Relaxed point defects in Bi2Ge3Te6 (R3m)

Each is one defect in a periodic cell, named by the atoms that it adds and removes. Nearby atoms may have rearranged, and its site needn't be the most stable one. Unless it was free, the lattice is the bulk crystal's, which may come from another functional.

One Bi vacancy (Bi13Ge21Te42), relaxed in r2SCAN+rVV10:
76
Lattice="8.484 7.3473 0 -10.605 3.6737 0 -12.726 -9.7964 21.5532" pbc="T T T"
Bi -6.451 3.649 0.094
Bi -2.051 3.609 0.089
Bi 2.048 3.61 0.099
Bi 4.337 7.316 0.097
Bi -4.216 7.441 0.09
Bi -0.018 7.446 0.095
Te 0.006 2.339 1.844
Te -8.57 2.509 1.849
Te 6.466 6.178 1.848
Te -4.228 2.448 1.872
Te -6.361 6.121 1.871
Te -2.116 6.131 1.869
Te 2.127 6.127 1.863
Ge 4.373 4.995 3.848
Ge -6.511 1.284 3.85
Ge 0.025 4.738 3.85
Ge -10.581 1.211 3.999
Ge -2.142 1.205 3.998
Ge -8.485 4.926 4
Ge -4.24 4.895 3.985
Te -8.482 -0.022 5.337
Te -4.252 0.013 5.338
Te 2.146 3.683 5.339
Te -10.597 3.672 5.403
Te -6.37 3.685 5.373
Te -2.115 3.653 5.371
Te -4.22 7.353 5.374
Ge -10.601 -1.218 7.597
Ge -6.361 -1.233 7.595
Ge -2.14 -1.212 7.579
Ge -8.486 2.417 7.582
Ge -4.234 2.436 7.597
Ge 0.028 2.453 7.582
Ge -6.372 6.114 7.6
Te -4.245 -2.453 8.978
Te -8.477 -2.445 8.98
Te -10.612 1.224 8.973
Te -6.353 1.211 8.979
Te -2.109 1.23 8.971
Te -8.475 4.883 8.977
Te -4.237 4.894 8.973
Te -10.613 -3.671 12.026
Te -6.375 -3.667 12.019
Te -12.74 -0.002 12.022
Te -8.499 0.005 12.019
Te -4.244 -0.003 12.023
Te -10.611 3.679 12.017
Te -6.37 3.668 12.018
Ge -8.482 -4.889 13.41
Ge -14.871 -1.228 13.414
Ge -10.621 -1.217 13.412
Ge -6.368 -1.205 13.414
Ge -12.716 2.439 13.416
Ge -4.246 2.439 13.41
Ge -8.492 2.455 13.397
Te -10.6 -6.136 15.617
Te -16.994 -2.473 15.645
Te -12.752 -2.451 15.617
Te -8.486 -2.432 15.615
Te -4.251 -2.449 15.605
Te -10.585 1.22 15.646
Te -6.379 1.252 15.648
Bi -10.608 -3.671 17.385
Bi -6.375 -3.698 17.414
Bi -12.705 0.006 17.416
Bi -4.259 0.018 17.417
Bi -19.159 -3.75 17.547
Bi -14.885 -3.579 17.545
Bi -8.388 -0.015 17.543
Te -21.269 -4.936 19.527
Te -16.969 -4.897 19.527
Te -12.718 -4.892 19.521
Te -8.494 -4.891 19.52
Te -6.308 -1.253 19.524
Te -14.855 -1.156 19.527
Te -10.607 -1.233 19.521

One Te vacancy (Bi14Ge21Te41), relaxed in r2SCAN+rVV10:
76
Lattice="8.484 7.3473 0 -10.605 3.6737 0 -12.726 -9.7964 21.5532" pbc="T T T"
Bi -6.356 3.667 0.063
Bi 2.105 3.669 0.077
Bi -4.21 7.386 0.069
Bi 0.007 7.362 0.09
Te -4.231 2.433 1.855
Te -8.486 2.462 1.891
Te -0.021 2.462 1.859
Te -6.359 6.129 1.899
Te -2.115 6.113 1.885
Te 2.149 6.133 1.883
Te 6.388 6.157 1.862
Ge -10.616 1.247 4.002
Ge -2.117 1.248 4.009
Ge -6.37 1.262 4.001
Ge -8.497 4.942 3.991
Ge -4.246 4.904 3.997
Ge 0.013 4.923 4.004
Ge 4.264 4.934 3.993
Te -8.482 0.025 5.422
Te -4.234 0.033 5.422
Te -10.601 3.701 5.424
Te -6.364 3.701 5.42
Te -2.111 3.697 5.422
Te 2.132 3.707 5.421
Te -4.237 7.366 5.422
Ge -10.604 -1.179 7.644
Ge -6.369 -1.181 7.647
Ge -2.129 -1.167 7.647
Ge -4.244 2.51 7.649
Ge -6.364 6.169 7.65
Ge -8.49 2.501 7.658
Ge 0.008 2.492 7.652
Te -8.48 -2.408 9.03
Te -4.239 -2.4 9.032
Te -10.609 1.273 9.028
Te -6.364 1.275 9.029
Te -2.122 1.291 9.042
Te -8.477 4.94 9.043
Te -4.24 4.954 9.032
Te -12.798 0.1 12.04
Te -8.457 0.104 11.973
Te -10.624 3.806 12.026
Te -6.363 -3.633 12.085
Te -4.26 0.101 12.058
Te -6.316 3.73 12.096
Te -10.604 -3.476 12.206
Ge -10.62 -0.9 13.302
Ge -6.359 -1.163 13.44
Ge -12.743 2.573 13.402
Ge -8.463 2.579 13.38
Ge -8.462 -4.798 13.493
Ge -14.957 -1.253 13.582
Ge -4.181 2.489 13.592
Bi -10.602 1.132 15.36
Te -17.096 -2.543 15.649
Te -4.266 -2.431 15.613
Te -6.361 1.245 15.615
Te -10.476 -6.221 15.684
Te -12.745 -2.456 15.671
Te -8.466 -2.452 15.66
Bi -12.663 0.081 17.343
Bi -10.574 -3.782 17.414
Bi -6.386 -3.78 17.391
Bi -14.933 -3.645 17.389
Bi -4.154 0.035 17.379
Bi -8.549 0.084 17.373
Te -8.477 -4.958 19.532
Te -21.15 -4.857 19.527
Te -17.034 -4.872 19.542
Te -12.726 -4.886 19.533
Te -10.61 -1.223 19.534
Te -6.34 -1.236 19.55
Te -14.851 -1.247 19.577
Bi -12.665 -9.715 21.484
Bi -14.946 -6.106 21.497
Bi -8.452 -2.527 21.486

One Ge vacancy (Bi14Ge20Te42), relaxed in r2SCAN+rVV10:
76
Lattice="8.484 7.3473 0 -10.605 3.6737 0 -12.726 -9.7964 21.5532" pbc="T T T"
Bi -6.38 3.646 0.086
Bi -10.602 3.676 0.08
Bi -2.132 3.704 0.087
Bi 2.123 3.676 0.061
Bi -4.242 7.346 0.078
Bi 0.004 7.349 0.08
Bi 4.276 7.347 0.087
Te -8.489 2.44 1.897
Te -4.234 2.452 1.882
Te 0.009 2.452 1.878
Te -6.358 6.123 1.876
Te -2.115 6.136 1.893
Te 2.131 6.122 1.877
Te 6.379 6.12 1.891
Ge -6.365 1.163 4.067
Ge -2.055 1.257 4.069
Ge 4.285 4.834 4.075
Ge -8.56 4.898 4.073
Ge -4.295 4.943 4.069
Ge 0.039 4.972 4.074
Te -8.447 0.009 5.404
Te -4.183 -0.018 5.425
Te -6.398 3.646 5.425
Te -10.611 3.695 5.402
Te -2.119 3.732 5.425
Te -4.243 7.332 5.399
Te 2.127 3.677 5.453
Ge -6.465 -1.176 7.537
Ge 0.012 2.343 7.536
Ge -6.276 6.192 7.54
Ge -10.591 -1.227 7.636
Ge -2.14 -1.24 7.634
Ge -8.495 2.475 7.631
Ge -4.245 2.451 7.609
Te -8.487 -2.451 8.963
Te -4.246 -2.436 8.969
Te -10.603 1.229 9.005
Te -6.374 1.244 8.981
Te -2.125 1.211 8.979
Te -8.473 4.902 8.966
Te -4.227 4.902 8.987
Te -10.61 -3.68 11.99
Te -6.369 -3.681 11.981
Te -12.734 -0.002 11.98
Te -8.493 -0.009 11.983
Te -4.25 -0.005 11.99
Te -10.609 3.664 11.986
Te -6.372 3.668 11.993
Ge -8.486 -4.906 13.367
Ge -14.851 -1.226 13.364
Ge -10.61 -1.228 13.369
Ge -6.369 -1.234 13.367
Ge -12.731 2.443 13.368
Ge -8.49 2.438 13.375
Ge -4.246 2.445 13.376
Te -10.611 -6.125 15.578
Te -12.732 -2.451 15.584
Te -8.492 -2.45 15.578
Te -4.249 -2.452 15.584
Te -16.975 -2.45 15.581
Te -10.611 1.223 15.581
Te -6.371 1.224 15.582
Bi -19.09 -3.675 17.392
Bi -14.855 -3.675 17.399
Bi -10.608 -3.677 17.391
Bi -6.365 -3.671 17.397
Bi -12.725 -0.005 17.399
Bi -8.488 -0.003 17.392
Bi -4.244 -0.002 17.391
Te -21.21 -4.9 19.5
Te -16.973 -4.9 19.499
Te -12.727 -4.896 19.498
Te -8.482 -4.899 19.499
Te -14.848 -1.224 19.494
Te -10.604 -1.23 19.5
Te -6.361 -1.221 19.499
